Relaxed surfaces of BiIn2O3F3 (P21212)

Miller indices refer to the conventional cell with roughly a = 5.4 Å, b = 5.5 Å, c = 16.1 Å. A slab's termination, or an adsorbate's site, needn't be the most stable one. Unless it was free, the lattice is the bulk crystal's, which may come from another functional.

A (001) slab (4 Bi, 12 F, 8 In and 12 O atoms), relaxed in r2SCAN+rVV10:
36
Lattice="5.4023 0 0 0 5.4526 0 0 0 28.8312" pbc="T T F"
F 4.347 1.074 7.32
F 1.056 4.378 7.32
Bi 1.227 1.271 8.122
Bi 4.175 4.182 8.122
O 2.701 2.726 9.207
O 2.701 0 9.294
O 0 2.726 9.429
O 0 0 9.539
In 3.935 1.417 10.316
In 1.468 4.035 10.316
F 2.06 1.42 11.555
F 3.342 4.033 11.555
F 4.778 1.387 12.224
F 0.624 4.065 12.224
In 1.23 1.375 13.468
In 4.172 4.078 13.468
O 2.701 0 14.222
O 2.701 2.726 14.258
O 0 0 14.573
O 0 2.726 14.609
In 3.931 1.352 15.363
In 1.471 4.101 15.363
F 2.077 1.339 16.607
F 3.325 4.114 16.607
F 4.761 1.306 17.276
F 0.641 4.146 17.276
In 1.234 1.309 18.515
In 4.169 4.144 18.515
O 2.701 2.726 19.292
O 2.701 0 19.402
O 0 2.726 19.537
O 0 0 19.625
Bi 3.928 1.455 20.709
Bi 1.474 3.997 20.709
F 1.646 1.652 21.512
F 3.757 3.8 21.512
